Relaxed surfaces of Mg2Rh5CoB2 (P4/mbm)

Miller indices refer to the conventional cell with roughly a = 9.3 Å, c = 2.9 Å. A slab's termination, or an adsorbate's site, needn't be the most stable one. Unless it was free, the lattice is the bulk crystal's, which may come from another functional.

A (110) slab (8 B, 4 Co, 8 Mg and 20 Rh atoms, net moment 12 μB), relaxed in r2SCAN:
40
Lattice="2.9014 0 0 0 13.1691 0 0 0 27.5091" pbc="T T F"
Co 0 0.048 7.268
Rh 1.451 1.89 8.213
Rh 1.451 4.821 8.322
Mg 0 9.88 8.263
B 0 3.398 8.531
Rh 1.451 12.195 9.035
Rh 1.451 7.456 9.06
B 0 8.147 10.369
Mg 0 0.974 10.471
Rh 1.451 3.303 10.492
Rh 1.451 9.852 10.49
B 0 11.514 10.451
Mg 0 5.598 10.573
Rh 1.451 7.549 11.892
Rh 1.451 12.203 11.87
B 0 3.285 12.07
Rh 1.451 1.874 12.805
Rh 1.451 4.68 12.844
Mg 0 9.861 12.792
Co 0 6.582 13.757
Co 0 13.167 13.752
Mg 0 3.276 14.717
Rh 1.451 8.458 14.704
Rh 1.451 11.264 14.665
B 0 9.87 15.439
Rh 1.451 0.965 15.618
Rh 1.451 5.618 15.639
Mg 0 12.183 16.936
Rh 1.451 3.267 17.02
Mg 0 7.558 17.038
Rh 1.451 9.888 17.018
B 0 1.562 17.14
B 0 4.929 17.058
Rh 1.451 0.872 18.449
Rh 1.451 5.61 18.474
B 0 9.983 18.978
Mg 0 3.295 19.246
Rh 1.451 11.406 19.187
Rh 1.451 8.474 19.296
Co 0 6.632 20.241

A (110) slab (8 B, 4 Co, 8 Mg and 20 Rh atoms, net moment 12.1 μB), relaxed in r2SCAN with the first 14 atoms held:
40
Lattice="2.9014 0 0 0 13.1691 0 0 0 26.5616" pbc="T T F"
Rh 1.451 0.948 11.869
Rh 1.451 5.637 11.869
B 0 9.877 12.129
Mg 0 3.292 12.781
Rh 1.451 8.47 12.807
Rh 1.451 11.283 12.807
Co 0 0 13.755
Co 0 6.585 13.755
Rh 1.451 1.886 14.702
Rh 1.451 4.699 14.702
Mg 0 9.877 14.728
B 0 3.292 15.38
Rh 1.451 7.532 15.64
Rh 1.451 12.222 15.64
Co 0 6.592 7.23
Co 0 13.162 7.23
Mg 0 3.292 8.245
Rh 1.451 8.415 8.213
Rh 1.451 11.339 8.213
B 0 9.877 8.639
Rh 1.451 0.976 9.023
Rh 1.451 5.609 9.023
B 0 1.625 10.447
B 0 4.96 10.447
Rh 1.451 3.292 10.497
Mg 0 7.564 10.47
Rh 1.451 9.877 10.484
Mg 0 12.19 10.47
Mg 0 0.994 16.983
Rh 1.451 3.292 16.998
Mg 0 5.591 16.983
Rh 1.451 9.877 17.029
B 0 8.176 17.139
B 0 11.578 17.139
Rh 1.451 7.46 18.452
Rh 1.451 12.294 18.452
B 0 3.292 18.942
Rh 1.451 1.828 19.197
Rh 1.451 4.757 19.197
Mg 0 9.877 19.239

A (210) slab (12 B, 6 Co, 12 Mg and 30 Rh atoms, net moment 18.7 μB), relaxed in r2SCAN with the first 26 atoms held:
60
Lattice="2.9014 0 0 0 20.8222 0 0 0 27.0687" pbc="T T F"
Mg 0 13.227 11.334
Rh 1.451 1.78 11.446
Rh 1.451 6.247 11.452
Rh 1.451 10.714 11.458
Co 0 16.658 11.452
Mg 0 20.089 11.57
Mg 0 8.447 12.185
Rh 1.451 15.163 12.941
Rh 1.451 18.147 12.947
B 0 5.719 13.034
B 0 10.912 13.007
Rh 1.451 4.171 13.232
Co 0 2.082 13.534
Rh 1.451 12.493 13.534
Rh 1.451 20.816 13.837
B 0 19.267 14.035
Rh 1.451 6.84 14.121
Rh 1.451 9.824 14.127
B 0 14.075 14.062
Mg 0 16.54 14.883
Mg 0 4.898 15.499
Rh 1.451 2.385 15.623
Co 0 8.329 15.617
Rh 1.451 14.273 15.61
Rh 1.451 18.74 15.617
Mg 0 11.76 15.734
Mg 0 0.803 7.291
Co 0 4.142 7.33
Rh 1.451 19.091 7.328
Rh 1.451 14.567 7.361
Mg 0 16.723 8.135
Rh 1.451 2.681 8.762
Rh 1.451 5.566 8.837
B 0 14.02 8.757
B 0 19.217 8.804
Rh 1.451 12.493 9.205
Co 0 10.399 9.349
Rh 1.451 0.001 9.397
B 0 6.81 9.705
Rh 1.451 8.329 9.76
B 0 1.583 9.89
Rh 1.451 15.17 9.98
Rh 1.451 18.173 10.004
Mg 0 4.057 10.741
Mg 0 0.109 16.261
Rh 1.451 6.795 17.066
B 0 2.473 17.235
Rh 1.451 9.758 17.312
Rh 1.451 16.699 17.328
B 0 18.242 17.448
Rh 1.451 4.124 17.661
Co 0 14.63 17.718
Rh 1.451 12.465 17.898
B 0 11.018 18.032
B 0 5.697 18.247
Rh 1.451 19.496 18.16
Rh 1.451 1.391 18.263
Mg 0 8.162 18.924
Mg 0 3.323 19.748
Rh 1.451 5.896 19.732

A (100) slab (8 B, 4 Co, 8 Mg and 20 Rh atoms, net moment 13.1 μB), relaxed in r2SCAN with the first 20 atoms held:
40
Lattice="2.9014 0 0 0 9.312 0 0 0 32.503" pbc="T T F"
Mg 0 3.016 11.826
Rh 1.451 0.663 12.19
Rh 1.451 5.319 12.839
Mg 0 7.672 13.203
B 0 1.179 13.663
Rh 1.451 2.653 14.179
Rh 1.451 0 14.842
Co 0 4.656 14.842
Rh 1.451 6.659 15.506
B 0 8.133 16.021
Mg 0 1.64 16.482
Rh 1.451 3.993 16.846
Rh 1.451 8.649 17.495
Mg 0 6.296 17.859
B 0 3.477 18.319
Rh 1.451 2.003 18.835
Co 0 0 19.498
Rh 1.451 4.656 19.498
Rh 1.451 7.309 20.162
B 0 5.835 20.677
Mg 0 1.475 7.372
Rh 1.451 3.89 7.562
Rh 1.451 8.665 8.24
Mg 0 6.365 8.556
B 0 3.493 8.994
Rh 1.451 2.025 9.626
Co 0 9.278 10.116
Rh 1.451 4.684 10.179
Rh 1.451 7.319 10.885
B 0 5.837 11.364
Mg 0 3.027 21.099
Rh 1.451 0.657 21.512
Rh 1.451 5.341 22.156
Mg 0 7.753 22.438
B 0 1.238 23.002
Rh 1.451 2.713 23.357
Rh 1.451 0.099 24.243
Co 0 4.594 24.204
Rh 1.451 6.686 24.619
B 0 8.046 24.872

A (310) slab (16 B, 8 Co, 16 Mg and 40 Rh atoms, net moment 25.3 μB), relaxed in r2SCAN with the first 32 atoms held:
80
Lattice="2.9014 0 0 0 29.4471 0 0 0 26.6459" pbc="T T F"
B 0 13.997 11.35
Co 0 2.945 11.369
Rh 1.451 15.558 11.373
Co 0 17.668 11.369
Rh 1.451 19.779 11.364
B 0 21.34 11.387
Mg 0 11.177 11.804
Mg 0 6.325 11.97
B 0 26.484 12.095
Rh 1.451 8.83 12.203
Rh 1.451 1.254 12.631
Rh 1.451 22.295 12.622
Rh 1.451 13.251 12.841
Rh 1.451 27.975 12.841
Rh 1.451 4.208 13.059
Rh 1.451 25.248 13.05
Rh 1.451 17.672 13.479
B 0 0.019 13.586
Mg 0 20.178 13.712
Mg 0 15.325 13.878
B 0 5.163 14.295
Rh 1.451 6.724 14.317
Co 0 8.834 14.313
Rh 1.451 10.945 14.309
B 0 12.506 14.332
Co 0 23.558 14.313
Mg 0 2.343 14.749
Mg 0 26.938 14.915
B 0 17.65 15.04
Rh 1.451 29.443 15.148
Rh 1.451 13.461 15.567
Rh 1.451 21.867 15.576
Rh 1.451 21.795 7.311
Rh 1.451 5.937 7.626
Mg 0 8.469 7.954
Mg 0 3.566 8.117
B 0 22.873 8.28
Co 0 11.808 8.438
Co 0 26.478 8.391
Rh 1.451 24.383 8.544
B 0 0.619 8.639
Rh 1.451 28.624 8.577
Mg 0 19.912 8.903
B 0 5.896 9.12
Mg 0 15.248 9.093
Rh 1.451 17.593 9.366
Rh 1.451 1.777 9.506
Rh 1.451 10.139 9.663
Rh 1.451 7.385 9.926
Rh 1.451 22.053 9.924
Rh 1.451 4.666 10.149
Rh 1.451 13.056 10.079
Rh 1.451 26.491 10.532
B 0 8.886 10.631
Mg 0 29.019 10.843
Mg 0 24.146 10.94
Rh 1.451 4.41 15.751
Rh 1.451 19.145 15.762
Rh 1.451 16.404 16.014
Rh 1.451 24.815 15.99
Rh 1.451 8.84 16.431
Mg 0 11.233 16.604
B 0 20.649 16.59
Mg 0 6.473 16.708
Rh 1.451 2.104 17.137
Rh 1.451 27.361 17.122
Co 0 0 17.285
Co 0 14.792 17.309
B 0 25.786 17.356
B 0 3.597 17.477
Mg 0 23.025 17.621
Mg 0 18.058 17.74
B 0 8.677 18.062
Rh 1.451 20.551 18.069
Rh 1.451 12.901 18.331
Rh 1.451 4.721 18.374
Rh 1.451 25.058 18.667
Rh 1.451 7.421 18.771
Rh 1.451 10.192 18.849
B 0 11.684 19.001

A (311) slab (20 B, 10 Co, 20 Mg and 50 Rh atoms, net moment 31.6 μB), relaxed in r2SCAN:
100
Lattice="9.7535 0 0 -2.5892 12.4808 0 0 0 24.6678" pbc="T T F"
Rh 3.28 11.785 7.421
B 1.577 3.543 7.793
Mg 0.105 7.059 7.794
Rh 2.513 1.787 7.901
Mg 4.854 9.235 7.957
B 6.873 0.863 8.228
Rh -0.28 4.394 8.169
Co 7.123 5.59 8.151
Rh 7.342 8.223 8.169
Rh 2.256 5.546 8.265
B 7.343 10.222 8.279
Co 0.952 11.816 8.276
Rh 5.821 11.786 8.298
Rh 7.072 2.96 8.423
Mg -0.086 1.659 8.456
Mg 4.364 3.7 8.468
Rh 4.771 6.572 8.501
B 2.978 7.574 8.66
Rh 2.219 9.547 8.669
Rh -1.36 11.782 9.157
Rh 5.07 1.133 9.271
B 0.734 5.338 9.715
Mg -0.485 9.271 9.733
Rh 1.687 3.429 9.901
Mg 3.913 11.126 10.044
Rh -1.119 6.37 10.112
B 6.061 2.729 10.219
Rh 1.404 7.424 10.216
Co 6.313 7.383 10.246
Rh 6.537 9.942 10.202
Co 2.713 1.123 10.259
Rh 7.601 1.142 10.312
B 6.543 12.063 10.255
Rh 6.096 4.829 10.404
Rh 3.95 8.356 10.478
Mg 8.765 3.574 10.612
Mg 3.402 5.523 10.686
B 2.113 9.419 10.748
Rh 1.184 11.344 10.748
Rh 0.379 1.155 11.309
Rh 4.208 2.951 11.298
B -0.128 7.198 11.796
Rh 0.799 5.286 11.868
Mg -1.397 11.059 11.906
Mg 5.599 0.514 12.048
Rh 7.789 8.222 12.18
Rh 5.658 11.77 12.208
Co 1.856 2.981 12.334
Rh 6.733 2.981 12.334
B 5.179 4.547 12.296
Rh 0.561 9.222 12.334
Co 5.438 9.222 12.334
B 8.287 1.416 12.372
Rh 5.218 6.674 12.46
Rh 3.087 10.222 12.488
Mg 7.866 5.449 12.619
Rh 2.913 0.677 12.8
Mg 2.52 7.385 12.762
B 1.25 11.245 12.872
Rh -0.496 3.012 13.37
Rh 3.333 4.808 13.358
Rh -0.061 7.1 13.92
B -0.99 9.024 13.92
Mg 0.31 0.439 13.982
Mg 4.7 2.389 14.056
Rh 6.926 10.088 14.19
Rh 7.369 1.134 14.264
B 7.404 3.234 14.449
Co 0.999 4.84 14.408
Rh 5.864 4.821 14.356
B 4.333 6.381 14.413
Co 4.563 11.061 14.422
Rh 4.339 8.501 14.465
Rh -0.282 11.019 14.452
Mg 6.963 7.318 14.624
Rh 2.241 12.074 14.556
Rh 2.025 2.534 14.767
Mg 1.607 9.173 14.934
B 2.978 0.625 14.953
Rh 8.396 4.83 15.397
Rh 2.483 6.662 15.511
Rh -1.096 8.897 15.999
B -1.855 10.87 16.008
Mg 9.102 2.262 16.2
Rh 6.393 3.003 16.245
Mg 3.798 4.304 16.211
Rh 6.105 11.872 16.167
Rh 1.456 0.417 16.403
B 6.592 5.1 16.44
Co 0.171 6.627 16.391
Rh 5.056 6.657 16.37
B 3.533 8.222 16.389
Co 6.342 0.373 16.517
Rh 3.992 1.569 16.499
Rh 3.534 10.221 16.498
Mg 6.022 9.209 16.711
Rh 1.199 4.176 16.767
B 2.135 2.42 16.875
Mg 1.018 11.385 16.874
Rh 7.596 6.659 17.247
